Relaxed structures from a DFT study of self-trapped holes (a peroxide at charge +2) in amorphous Ga2O3

They can include metastable forms and reference structures, such as a clean host or a free molecule. Learned potentials proposed many of the starting structures, and made any amorphous part.

A periodic cell (72 Ga and 108 O atoms, charge +2), relaxed in r2SCAN:
180
Lattice="12.8044 0 0 0 12.8044 0 0 0 12.8044" pbc="T T T"
O 0.175 11.771 0.045
O 8.488 9.294 0.115
Ga 7.894 1.929 0.248
O 10.258 12.007 0.207
O 6.152 1.354 0.285
Ga 2.874 7.62 0.261
O 5.291 11.099 0.463
Ga 1.874 12.702 0.492
O 3.666 2.492 0.627
O 4.339 6.369 0.67
O 11.786 8.701 0.659
Ga 11.698 0.105 0.85
Ga 8.7 11.068 0.807
O 11.485 1.999 1.021
Ga 7.304 5.031 1.147
Ga 12.562 7.073 1.114
Ga 9.932 8.561 1.105
O 3.978 8.885 1.052
O 2.457 11.049 1.288
O 1.535 7.299 1.448
Ga 5.158 2.332 1.721
O 1.167 3.579 1.719
O 6.85 6.695 1.771
Ga 5.095 7.593 1.925
O 8.449 1.658 1.992
O 5.96 4.051 1.996
O 1.875 0.766 2.129
O 7.418 11.69 2.066
O 9.744 10.157 2.165
Ga 5.865 10.728 2.194
O 8.857 4.659 2.334
O 11.71 5.896 2.386
O 6.269 8.99 2.626
O 12.052 0.065 2.671
Ga 2.329 2.469 2.684
Ga 0.237 4.695 2.826
O 9.444 7.618 2.753
O 5.667 1.075 2.991
Ga 7.63 7.8 2.992
Ga 2.924 10.605 2.957
Ga 8.915 3.019 3.149
Ga 10.018 5.909 3.126
Ga 7.522 0.426 3.183
O 3.85 3.268 3.173
Ga 4.773 4.831 3.239
Ga 1.644 7.668 3.32
O 12.788 8.394 3.4
O 4.569 11.343 3.37
O 4.575 6.665 3.528
O 1.561 5.803 3.551
Ga 0.875 0.255 3.714
O 3.013 8.875 3.67
O 9.313 12.548 3.777
Ga 9.584 10.714 3.87
Ga 10.884 0.636 3.992
O 1.745 11.456 4.13
O 12.793 3.619 4.229
O 10.281 2.371 4.293
O 1.874 1.709 4.442
Ga 4.979 0.021 4.509
O 7.701 2.393 4.465
O 7.409 7.23 4.745
O 5.745 4.458 4.844
O 9.982 5.136 4.788
O 6.786 12.475 4.772
Ga 12.236 9.246 4.854
O 11.008 10.638 5.042
O 8.262 10.134 5.077
O 12.313 0.374 5.154
Ga 3.946 8.101 5.152
Ga 1.279 5.677 5.35
Ga 6.086 2.755 5.465
Ga 11.475 3.804 5.465
O 5.548 9.269 5.532
Ga 6.286 5.992 5.63
O 4.765 1.526 5.651
O 2.106 7.301 5.661
Ga 7.293 8.751 5.828
O 10.911 8.299 5.923
Ga 2.119 10.933 5.867
Ga 8.843 2.093 5.966
Ga 1.586 2.654 5.98
O 12.372 5.561 5.954
O 2.306 4.401 6.143
O 0.74 9.626 6.078
Ga 7.769 11.71 6.123
O 3.928 11.947 6.111
O 4.841 6.862 6.342
Ga 9.15 5.08 6.446
O 8.985 0.347 6.476
O 3.217 9.475 6.505
O 12.684 2.878 6.737
O 9.966 3.402 6.691
Ga 12.33 12.486 6.828
O 7.271 2.707 6.937
O 7.51 5.636 6.95
Ga 11.587 6.902 6.876
Ga 10.502 9.844 6.921
Ga 4.883 10.348 6.912
O 1.329 12.119 7.098
Ga 4.002 0.71 7.271
Ga 1.656 8.383 7.268
O 2.598 1.97 7.438
O 6.351 11.417 7.351
O 7.811 8.333 7.548
O 8.984 10.869 7.537
Ga 3.009 5.142 7.681
O 10.213 5.984 7.665
O 11.73 10.998 7.693
O 11.217 0.742 7.94
O 4.518 4.165 7.941
O 0.019 7.638 7.986
Ga 4.688 7.426 8.111
O 2.912 6.948 8.235
Ga 9.556 12.64 8.247
Ga 11.975 2.37 8.335
O 5.438 0.952 8.444
O 5.051 9.155 8.495
Ga 6.904 2.056 8.608
Ga 7.677 6.753 8.644
O 10.466 9.127 8.778
Ga 1.737 11.41 8.796
O 1.818 9.554 8.881
O 3.265 12.41 8.895
Ga 8.542 9.484 8.972
O 7.998 0.577 9.062
Ga 2.266 2.681 9.123
O 1.986 4.539 9.148
Ga 6.532 12.152 9.102
O 5.848 6.406 9.161
Ga 10.245 5.106 9.332
Ga 5.428 4.55 9.415
O 8.414 5.234 9.432
O 0.609 1.959 9.478
O 10.971 3.391 9.465
Ga 11.519 10.753 9.55
Ga 12.115 7.915 9.715
O 7.117 10.463 9.812
O 6.732 3.336 9.93
O 9.967 11.718 9.897
O 0.344 11.868 9.918
O 8.281 7.937 10.034
O 11.097 6.473 10.217
Ga 5.606 9.459 10.296
O 3.471 2.143 10.432
O 0.952 7.3 10.434
Ga 3.838 0.294 10.502
Ga 2.341 8.686 10.466
Ga 1.865 5.733 10.631
O 5.544 12.463 10.69
Ga 0.229 0.677 10.791
O 12.092 9.501 10.784
O 3.894 9.818 10.899
O 11.271 0.971 11.081
Ga 7.889 4.469 11.082
O 4.649 4.737 11.101
O 3.252 7.045 11.231
Ga 10.556 2.705 11.253
O 9.821 4.452 11.415
Ga 9.584 12.739 11.404
O 8.985 1.719 11.598
O 6.012 8.185 11.572
O 1.93 4.249 11.801
Ga 5.177 6.471 11.793
Ga 3.634 3.379 11.876
Ga 7.907 7.789 11.856
O 3.04 12.255 11.925
O 7.073 5.962 11.986
Ga 10.769 5.957 11.987
O 1.785 9.242 12.206
O 7.947 12.089 12.188
O 1.107 1.402 12.268
Ga 6.177 12.441 12.414
Ga 0.061 9.918 12.452
O 12.443 5.791 12.623
Ga 3.588 10.451 12.672
O 11.692 3.039 12.798
Ga 0.772 3.181 12.788
O 7.65 3.693 12.75
O 9.527 7.014 12.797

A periodic cell (72 Ga and 108 O atoms, charge +2), relaxed in HSE06:
180
Lattice="12.8044 0 0 0 12.8044 0 0 0 12.8044" pbc="T T T"
O 8.492 9.287 0.108
O 0.172 11.754 0.07
O 10.256 12.018 0.216
O 6.175 1.342 0.295
Ga 7.903 1.942 0.258
Ga 2.877 7.624 0.264
O 5.301 11.103 0.463
Ga 1.873 12.684 0.496
O 3.689 2.49 0.606
O 4.34 6.375 0.667
O 11.783 8.697 0.659
Ga 8.706 11.058 0.802
Ga 11.702 0.103 0.86
O 11.465 2 0.98
Ga 12.562 7.072 1.102
Ga 9.929 8.555 1.097
O 3.984 8.88 1.052
Ga 7.308 5.017 1.164
O 2.475 11.043 1.295
O 1.532 7.3 1.443
Ga 5.16 2.323 1.717
O 1.157 3.56 1.73
O 6.848 6.679 1.77
Ga 5.095 7.582 1.929
O 8.447 1.664 2.002
O 5.964 4.037 2.001
O 1.877 0.76 2.13
O 7.424 11.68 2.063
O 9.731 10.144 2.167
Ga 5.873 10.718 2.189
O 8.864 4.649 2.344
O 11.722 5.894 2.381
O 6.277 8.979 2.609
O 12.056 0.081 2.676
Ga 2.321 2.458 2.699
O 9.437 7.599 2.733
Ga 0.253 4.704 2.829
O 5.678 1.073 2.991
Ga 7.628 7.785 2.983
Ga 2.937 10.607 2.966
O 3.847 3.261 3.15
Ga 10.031 5.903 3.115
Ga 7.527 0.415 3.17
Ga 8.924 3.013 3.162
Ga 4.777 4.817 3.238
Ga 1.639 7.678 3.309
O 12.795 8.409 3.414
O 4.583 11.342 3.369
O 4.578 6.644 3.516
O 1.558 5.823 3.559
Ga 0.874 0.246 3.716
O 3.014 8.872 3.671
O 9.321 12.548 3.775
Ga 9.578 10.715 3.867
Ga 10.887 0.639 3.999
O 1.765 11.462 4.138
O 10.298 2.375 4.286
O 0.007 3.663 4.255
O 1.849 1.718 4.441
Ga 4.997 0.02 4.506
O 7.713 2.418 4.483
O 7.396 7.24 4.738
O 10 5.153 4.784
O 6.8 12.484 4.768
O 5.736 4.456 4.851
Ga 12.235 9.248 4.867
O 10.996 10.624 5.04
O 8.255 10.142 5.078
O 12.312 0.349 5.155
Ga 3.928 8.114 5.169
Ga 1.272 5.687 5.354
Ga 6.089 2.758 5.47
Ga 11.476 3.821 5.471
O 5.54 9.274 5.537
O 4.776 1.519 5.647
Ga 6.28 5.997 5.62
O 2.103 7.305 5.679
Ga 7.284 8.759 5.819
O 10.921 8.307 5.942
Ga 2.119 10.939 5.877
Ga 8.832 2.103 5.982
Ga 1.572 2.667 5.979
O 12.375 5.573 5.98
O 0.744 9.631 6.082
Ga 7.771 11.719 6.126
O 3.929 11.949 6.12
O 2.287 4.41 6.157
O 4.845 6.875 6.331
Ga 9.157 5.099 6.431
O 8.978 0.36 6.482
O 3.215 9.482 6.509
O 12.673 2.876 6.739
O 9.956 3.418 6.674
Ga 12.33 12.485 6.836
O 7.26 2.704 6.947
O 7.517 5.647 6.928
Ga 11.587 6.912 6.894
Ga 10.492 9.853 6.923
Ga 4.883 10.352 6.914
O 1.323 12.109 7.112
Ga 4 0.713 7.267
Ga 1.653 8.391 7.275
O 6.348 11.424 7.349
O 2.596 1.973 7.43
O 7.802 8.337 7.536
O 8.977 10.883 7.531
Ga 2.998 5.141 7.692
O 10.213 5.986 7.663
O 11.721 11.002 7.694
O 11.213 0.744 7.935
O 4.507 4.174 7.95
O 0.014 7.657 8
Ga 4.687 7.426 8.099
O 2.919 6.943 8.234
Ga 9.551 12.645 8.249
Ga 11.972 2.367 8.337
O 5.43 0.95 8.444
O 5.042 9.153 8.492
Ga 6.891 2.055 8.614
Ga 7.676 6.756 8.634
O 10.439 9.15 8.777
Ga 1.73 11.407 8.809
O 1.831 9.552 8.892
O 3.247 12.418 8.908
Ga 8.526 9.486 8.959
O 7.987 0.58 9.057
Ga 2.267 2.672 9.119
O 5.852 6.407 9.136
Ga 6.528 12.155 9.1
O 1.992 4.53 9.162
Ga 10.242 5.105 9.325
Ga 5.429 4.563 9.411
O 8.416 5.245 9.43
O 0.609 1.954 9.472
O 10.97 3.394 9.459
Ga 11.497 10.74 9.545
Ga 12.141 7.899 9.736
O 7.101 10.461 9.798
O 6.734 3.353 9.919
O 9.968 11.731 9.897
O 0.334 11.861 9.924
O 8.267 7.942 10.021
O 11.097 6.469 10.208
Ga 5.601 9.45 10.288
O 3.463 2.137 10.432
O 0.968 7.284 10.436
Ga 3.835 0.288 10.509
Ga 2.345 8.681 10.476
Ga 1.88 5.721 10.643
O 5.545 12.475 10.691
Ga 0.219 0.675 10.781
O 12.095 9.493 10.776
O 3.898 9.806 10.912
O 11.265 0.974 11.06
Ga 7.888 4.48 11.079
O 4.645 4.744 11.092
Ga 10.553 2.704 11.245
O 3.249 7.041 11.241
O 9.819 4.448 11.405
Ga 9.589 12.739 11.412
O 8.992 1.715 11.614
O 6.013 8.176 11.556
O 1.931 4.237 11.811
Ga 5.18 6.47 11.8
Ga 7.909 7.788 11.842
Ga 3.641 3.378 11.864
O 3.046 12.249 11.934
O 7.071 5.963 11.976
Ga 10.762 5.954 11.974
O 1.779 9.235 12.208
O 7.956 12.071 12.181
O 1.099 1.378 12.267
Ga 6.192 12.439 12.408
Ga 0.059 9.911 12.45
O 12.427 5.801 12.616
O 7.658 3.703 12.75
Ga 3.604 10.451 12.679
O 11.711 3.005 12.778
Ga 0.788 3.154 12.795
O 9.528 7.019 12.775

A periodic cell (72 Ga and 108 O atoms, charge +1, net moment 1 μB), relaxed in r2SCAN:
180
Lattice="12.8044 0 0 0 12.8044 0 0 0 12.8044" pbc="T T T"
O 8.51 9.377 0.072
O 0.215 11.704 0.076
Ga 7.977 1.879 0.187
O 10.295 11.985 0.205
Ga 2.907 7.614 0.298
O 6.201 1.311 0.351
O 11.639 1.843 0.479
O 5.381 11.057 0.459
Ga 1.923 12.634 0.493
O 11.792 8.812 0.714
O 3.68 2.496 0.843
O 4.352 6.357 0.832
Ga 8.703 11.135 0.82
Ga 11.752 0.002 0.906
Ga 7.281 5.03 1.1
Ga 9.942 8.642 1.063
O 4.033 8.901 1.086
Ga 12.584 7.212 1.217
O 2.492 10.981 1.272
O 1.555 7.436 1.501
Ga 5.326 2.346 1.658
O 0.92 3.323 1.736
O 6.876 6.699 1.803
O 8.542 1.682 1.943
O 5.888 4.106 1.966
Ga 5.142 7.646 1.977
O 1.958 0.703 2.13
O 7.434 11.801 2.107
O 8.9 4.666 2.223
O 9.686 10.198 2.192
Ga 5.934 10.753 2.203
O 11.77 5.84 2.305
Ga 2.422 2.46 2.549
O 12.117 0.098 2.697
O 9.504 7.633 2.692
O 6.355 9.03 2.655
Ga 0.369 4.695 2.775
Ga 10.069 5.913 3.02
Ga 7.696 7.798 2.991
Ga 2.964 10.615 2.951
Ga 9.09 3.045 3.08
Ga 7.614 0.528 3.243
O 5.777 1.426 3.22
Ga 4.688 4.913 3.187
O 4.604 11.444 3.308
O 3.508 3.602 3.392
Ga 1.644 7.712 3.414
O 12.732 8.341 3.414
O 1.627 5.853 3.498
O 4.649 6.751 3.615
Ga 0.949 0.266 3.733
O 3.026 8.922 3.712
O 9.374 12.623 3.805
Ga 9.561 10.772 3.893
Ga 10.962 0.693 4.031
O 10.614 2.519 4.019
O 1.791 11.448 4.142
O 1.88 1.721 4.421
O 7.909 2.373 4.409
O 0.238 3.876 4.386
Ga 4.963 12.726 4.629
O 5.797 4.414 4.71
O 10.013 5.17 4.686
O 7.446 7.217 4.737
O 6.804 12.521 4.793
Ga 12.173 9.222 4.859
O 10.983 10.641 5.045
Ga 6.032 2.605 5.058
Ga 3.95 8.022 5.142
O 8.233 10.156 5.085
O 12.355 0.331 5.191
Ga 1.235 5.575 5.292
Ga 11.506 3.81 5.415
O 5.519 9.249 5.529
O 4.698 1.468 5.632
Ga 6.276 5.94 5.556
O 2.071 7.272 5.595
Ga 7.266 8.739 5.806
O 10.856 8.317 5.95
Ga 2.106 10.875 5.874
Ga 1.596 2.693 5.954
O 12.333 5.606 6.016
O 0.718 9.577 6.048
Ga 8.7 2.125 6.095
O 3.923 11.875 6.14
Ga 7.753 11.72 6.165
Ga 9.148 5.138 6.315
O 4.86 6.806 6.337
O 2.207 4.46 6.362
O 8.986 0.378 6.478
O 3.195 9.424 6.544
O 9.903 3.432 6.552
O 12.637 2.837 6.682
O 7.065 2.655 6.805
O 7.495 5.589 6.895
Ga 11.547 6.938 6.919
Ga 10.444 9.873 6.929
Ga 12.364 12.474 6.886
Ga 4.866 10.257 6.968
O 1.343 12.014 7.154
Ga 3.916 0.674 7.274
Ga 1.645 8.358 7.254
O 2.543 1.922 7.417
O 6.309 11.385 7.362
O 7.757 8.294 7.524
O 8.938 10.923 7.539
O 10.123 6.021 7.623
O 11.72 10.968 7.7
O 11.233 0.734 7.962
Ga 2.48 5.217 8.041
O 12.8 7.662 8.018
Ga 4.642 7.306 8.099
O 2.829 7.009 8.25
Ga 12.037 2.373 8.337
Ga 9.552 12.68 8.261
O 5.35 0.927 8.439
Ga 6.791 2.061 8.523
O 3.853 4.059 8.54
O 5.071 9.029 8.508
Ga 7.614 6.667 8.607
O 10.336 9.175 8.771
Ga 8.459 9.438 8.943
O 1.816 9.451 8.944
Ga 1.745 11.305 8.866
O 7.94 0.604 8.995
O 3.231 12.375 8.952
Ga 2.336 2.743 9.128
O 5.778 6.238 9.108
Ga 6.506 12.153 9.098
Ga 10.211 5.066 9.23
O 10.772 3.307 9.289
O 1.36 4.432 9.29
O 0.685 1.804 9.364
O 8.4 5.2 9.45
Ga 11.456 10.662 9.545
Ga 5.225 4.477 9.608
Ga 12.301 7.791 9.809
O 7.092 10.456 9.818
O 6.651 3.328 9.856
O 10.016 11.805 9.918
O 8.194 7.879 9.994
O 0.325 11.756 9.968
O 11.19 6.333 10.156
Ga 5.612 9.394 10.313
Ga 3.835 0.316 10.524
O 1.042 7.056 10.487
Ga 2.436 8.494 10.467
O 3.436 2.154 10.558
Ga 0.321 0.623 10.733
O 5.576 12.544 10.69
O 12.063 9.397 10.773
O 3.935 9.861 10.868
Ga 0.807 5.243 11.018
Ga 7.853 4.426 11.081
O 11.391 1.028 11.165
Ga 10.72 2.834 11.196
Ga 9.673 0.008 11.428
O 4.75 4.662 11.381
O 3.465 7.182 11.351
O 9.1 1.79 11.545
O 12.341 3.747 11.472
O 9.759 4.448 11.515
O 6.065 8.186 11.64
Ga 7.926 7.795 11.844
Ga 5.165 6.476 11.918
Ga 3.54 3.399 12.036
O 7.107 5.949 12.041
Ga 10.744 5.948 11.956
O 3.171 12.235 11.99
O 1.924 4.23 12.138
O 1.807 9.2 12.146
O 1.254 1.281 12.191
O 7.991 12.256 12.246
Ga 0.111 9.888 12.402
Ga 6.181 12.429 12.397
O 12.452 6.087 12.561
O 7.52 3.617 12.723
O 9.564 7.104 12.725
Ga 3.655 10.411 12.654
Ga 0.561 2.929 12.764

A periodic cell (72 Ga and 108 O atoms, charge +1, net moment 1 μB), relaxed in HSE06:
180
Lattice="12.8044 0 0 0 12.8044 0 0 0 12.8044" pbc="T T T"
O 8.514 9.363 0.076
O 0.219 11.681 0.101
Ga 7.99 1.905 0.202
O 10.295 11.982 0.216
Ga 2.91 7.633 0.3
O 6.227 1.316 0.361
O 11.652 1.824 0.524
O 5.394 11.079 0.467
Ga 1.923 12.63 0.495
O 11.789 8.794 0.707
O 3.696 2.493 0.829
O 4.352 6.373 0.825
Ga 8.706 11.121 0.819
Ga 11.758 12.778 0.922
Ga 7.284 5.033 1.104
Ga 9.941 8.629 1.063
O 4.043 8.908 1.085
Ga 12.591 7.199 1.195
O 2.515 10.989 1.28
O 1.556 7.428 1.498
Ga 5.328 2.347 1.663
O 0.932 3.337 1.73
O 6.873 6.695 1.803
O 8.547 1.688 1.953
O 5.894 4.107 1.96
Ga 5.141 7.646 1.978
O 1.95 0.707 2.127
O 7.445 11.797 2.111
O 8.904 4.66 2.235
O 9.677 10.183 2.198
Ga 5.943 10.755 2.205
O 11.776 5.842 2.294
Ga 2.416 2.46 2.549
O 6.361 9.029 2.643
O 12.12 0.09 2.709
O 9.494 7.614 2.678
Ga 0.37 4.699 2.774
Ga 10.078 5.907 3.015
Ga 7.692 7.791 2.987
Ga 2.974 10.618 2.958
Ga 9.094 3.042 3.093
Ga 7.618 0.527 3.24
O 5.793 1.431 3.22
Ga 4.698 4.909 3.187
O 4.615 11.44 3.316
O 3.535 3.582 3.363
Ga 1.639 7.715 3.41
O 12.738 8.353 3.427
O 1.62 5.857 3.501
O 4.646 6.744 3.604
Ga 0.951 0.263 3.737
O 3.024 8.919 3.707
O 9.379 12.622 3.812
Ga 9.556 10.771 3.894
Ga 10.966 0.69 4.037
O 10.615 2.513 4.024
O 1.814 11.459 4.153
O 1.857 1.737 4.413
O 7.91 2.379 4.416
O 0.226 3.892 4.382
Ga 4.974 12.712 4.644
O 5.796 4.412 4.712
O 10.025 5.176 4.686
O 7.434 7.226 4.731
O 6.81 12.523 4.792
Ga 12.174 9.22 4.874
Ga 6.03 2.6 5.05
O 10.972 10.624 5.049
Ga 3.943 8.022 5.14
O 8.227 10.161 5.088
O 12.355 0.312 5.195
Ga 1.231 5.581 5.292
Ga 11.504 3.814 5.413
O 5.513 9.248 5.533
O 4.702 1.458 5.627
Ga 6.278 5.939 5.553
O 2.074 7.275 5.592
Ga 7.26 8.743 5.8
Ga 2.106 10.874 5.883
Ga 1.59 2.695 5.956
O 12.338 5.611 6.022
O 10.868 8.319 5.971
Ga 8.689 2.129 6.101
O 0.724 9.576 6.052
Ga 7.753 11.725 6.169
O 3.927 11.874 6.153
Ga 9.161 5.144 6.314
O 4.866 6.812 6.326
O 2.193 4.46 6.361
O 8.973 0.388 6.488
O 9.896 3.434 6.539
O 3.195 9.426 6.543
O 12.632 2.837 6.675
O 7.056 2.652 6.807
O 7.509 5.601 6.879
Ga 11.556 6.937 6.931
Ga 10.438 9.876 6.936
Ga 12.362 12.463 6.889
Ga 4.867 10.254 6.97
O 1.339 12.002 7.163
Ga 3.916 0.676 7.276
Ga 1.65 8.358 7.257
O 2.542 1.922 7.414
O 6.308 11.386 7.362
O 7.746 8.298 7.518
O 8.936 10.932 7.536
O 10.137 6.01 7.624
O 11.715 10.964 7.705
O 11.23 0.729 7.952
Ga 2.477 5.207 8.04
O -0.001 7.67 8.026
Ga 4.636 7.307 8.085
O 2.829 6.996 8.231
Ga 12.033 2.365 8.325
Ga 9.546 12.681 8.264
O 5.347 0.924 8.437
Ga 6.782 2.061 8.523
O 3.847 4.057 8.544
O 5.057 9.027 8.51
Ga 7.607 6.671 8.599
O 10.313 9.194 8.774
Ga 8.443 9.44 8.936
Ga 1.74 11.305 8.877
O 7.932 0.608 8.991
O 1.833 9.451 8.953
O 3.218 12.382 8.965
Ga 2.33 2.736 9.128
O 5.774 6.237 9.082
Ga 6.503 12.158 9.098
Ga 10.207 5.066 9.237
O 10.782 3.31 9.28
O 1.363 4.424 9.29
O 0.675 1.803 9.358
O 8.397 5.212 9.442
Ga 11.441 10.659 9.545
Ga 5.221 4.486 9.601
O 6.65 3.344 9.841
Ga 12.323 7.78 9.818
O 7.076 10.455 9.805
O 10.02 11.819 9.921
O 8.181 7.883 9.985
O 0.318 11.758 9.972
O 11.192 6.338 10.148
Ga 5.605 9.39 10.31
Ga 3.834 0.314 10.53
O 1.054 7.04 10.49
Ga 2.439 8.506 10.483
O 3.428 2.15 10.556
Ga 0.3 0.628 10.726
O 5.58 12.558 10.693
O 12.072 9.392 10.762
O 3.939 9.866 10.887
Ga 0.809 5.229 11.016
Ga 7.849 4.441 11.073
O 11.387 1.036 11.188
Ga 10.721 2.829 11.176
Ga 9.682 0.008 11.441
O 4.743 4.671 11.37
O 3.469 7.199 11.355
O 12.336 3.736 11.489
O 9.763 4.451 11.475
O 9.105 1.786 11.566
O 6.067 8.182 11.626
Ga 7.926 7.795 11.834
Ga 10.742 5.948 11.941
Ga 5.162 6.483 11.92
Ga 3.548 3.397 12.028
O 7.102 5.953 12.037
O 3.177 12.241 11.999
O 1.926 4.212 12.124
O 1.237 1.266 12.191
O 1.797 9.189 12.154
O 8.002 12.225 12.237
Ga 0.105 9.877 12.4
Ga 6.203 12.441 12.394
O 12.447 6.08 12.546
O 7.543 3.637 12.72
O 9.564 7.1 12.709
Ga 3.68 10.43 12.667
Ga 0.576 2.921 12.762
